Relaxed structures: Im-3m Li(110) on Fm-3m PaAs(100)

10 cells of Li(110) on 5 of PaAs(100), with [1-13] along [001]; the film is strained by +0.4% and −2.9% in the plane and +0.3% along its normal. The learned potential PET-MAD placed the film on the substrate, for up to three pairs of terminations. DFT then relaxed up to 6 Å on each side of the interface, with the rest of the substrate held and the rest of the film rigid, and the same atoms of each slab alone.

The interface (As20Li50Pa20), relaxed in r2SCAN+rVV10:
90
Lattice="4.0782 4.0782 0 -12.2346 8.1564 0 0 0 34.56" pbc="T T F"
As -4.073 4.049 6.904
As 0.005 4.049 6.904
As -8.152 8.127 6.904
As -4.073 8.127 6.904
As -8.152 12.205 6.904
Pa -2.029 2.017 7.274
Pa -6.107 6.095 7.274
Pa -2.029 6.095 7.274
Pa -10.185 10.173 7.274
Pa -6.107 10.173 7.274
Pa -4.067 4.078 9.905
Pa 0.011 4.078 9.905
Pa -12.224 8.156 9.905
Pa -8.145 8.156 9.905
Pa -4.067 8.156 9.905
As -2.033 2.04 10.014
As -6.111 6.118 10.014
As -2.033 6.118 10.014
As -10.189 10.197 10.014
As -6.111 10.197 10.014
As -4.071 4.074 12.718
As 0.008 4.07 12.716
As -12.23 8.154 12.733
As -8.142 8.152 12.736
As -4.066 8.157 12.717
Pa -2.038 2.035 12.924
Pa -6.101 6.115 12.925
Pa -2.031 6.112 12.928
Pa -10.187 10.188 12.901
Pa -6.106 10.195 12.908
Pa -4.07 4.067 15.501
Pa -0.036 4.067 15.491
Pa -8.147 8.184 15.522
Pa -4.034 8.153 15.493
Pa -8.14 12.19 15.518
As 1.993 2.055 15.932
As -6.054 10.17 15.964
As -2.046 2 16.073
As -6.093 6.137 16.076
As -2.035 6.108 16.094
Li -0.016 1.925 18.045
Li 2.005 4.037 17.993
Li -2.066 3.983 18.079
Li -6.079 4.108 18.052
Li -4.033 6.127 18.075
Li -0.051 6.072 18.075
Li -8.06 6.194 18.052
Li -6.051 8.273 18.052
Li -9.371 9.438 18.207
Li -6.91 11.053 18.273
Li 0.104 3.6 20.342
Li -4.301 4.224 20.409
Li -3.684 8.095 20.412
Li 3.162 3.417 20.5
Li -6.096 6.573 20.536
Li -7.717 8.975 20.466
Li -2.362 2.018 20.56
Li -1.822 5.736 20.564
Li -9.303 6.47 20.644
Li -10.913 9.039 20.596
Li -0.611 1.31 22.992
Li -2.242 3.757 22.992
Li 0.613 4.573 22.992
Li -6.728 5.388 22.992
Li -3.873 6.204 22.992
Li -1.018 7.02 22.992
Li -8.359 7.835 22.992
Li -5.504 8.651 22.992
Li -9.99 10.282 22.992
Li -7.136 11.098 22.992
Li -2.854 2.133 25.411
Li 0 2.949 25.411
Li 2.855 3.764 25.411
Li -4.486 4.58 25.411
Li -1.631 5.395 25.411
Li -8.972 6.211 25.411
Li -6.117 7.027 25.411
Li -3.262 7.842 25.411
Li -10.603 8.658 25.411
Li -7.748 9.474 25.411
Li -0.627 1.329 27.774
Li -2.258 3.776 27.774
Li 0.596 4.592 27.774
Li -6.744 5.408 27.774
Li -3.89 6.223 27.774
Li -1.035 7.039 27.774
Li -8.376 7.854 27.774
Li -5.521 8.67 27.774
Li -10.007 10.301 27.774
Li -7.152 11.117 27.774

The strained slab of Im-3m Li(110) alone (Li50), relaxed in r2SCAN+rVV10:
50
Lattice="4.0782 4.0782 0 -12.2346 8.1564 0 0 0 23.04" pbc="T T F"
Li -0.661 1.338 6.743
Li -2.289 3.788 6.738
Li 0.569 4.597 6.746
Li -6.787 5.408 6.75
Li -3.932 6.231 6.742
Li -1.07 7.039 6.738
Li -8.413 7.861 6.744
Li -5.565 8.672 6.743
Li -10.043 10.305 6.747
Li -7.188 11.128 6.734
Li -2.859 2.131 9.106
Li 0 2.94 9.112
Li 2.851 3.763 9.11
Li -4.493 4.571 9.109
Li -1.633 5.385 9.109
Li -8.966 6.193 9.108
Li -6.118 7.021 9.113
Li -3.263 7.823 9.112
Li -10.601 8.643 9.113
Li -7.751 9.47 9.108
Li -0.589 1.292 11.524
Li -2.22 3.739 11.524
Li 0.635 4.555 11.524
Li -6.706 5.371 11.524
Li -3.851 6.186 11.524
Li -0.996 7.002 11.524
Li -8.337 7.818 11.524
Li -5.482 8.633 11.524
Li -9.968 10.264 11.524
Li -7.114 11.08 11.524
Li -2.833 2.115 13.943
Li 0.022 2.931 13.943
Li 2.877 3.746 13.943
Li -4.464 4.562 13.943
Li -1.609 5.378 13.943
Li -8.95 6.193 13.943
Li -6.095 7.009 13.943
Li -3.24 7.824 13.943
Li -10.581 8.64 13.943
Li -7.726 9.456 13.943
Li -0.605 1.312 16.306
Li -2.237 3.759 16.306
Li 0.618 4.574 16.306
Li -6.723 5.39 16.306
Li -3.868 6.205 16.306
Li -1.013 7.021 16.306
Li -8.354 7.837 16.306
Li -5.499 8.652 16.306
Li -9.985 10.284 16.306
Li -7.13 11.099 16.306
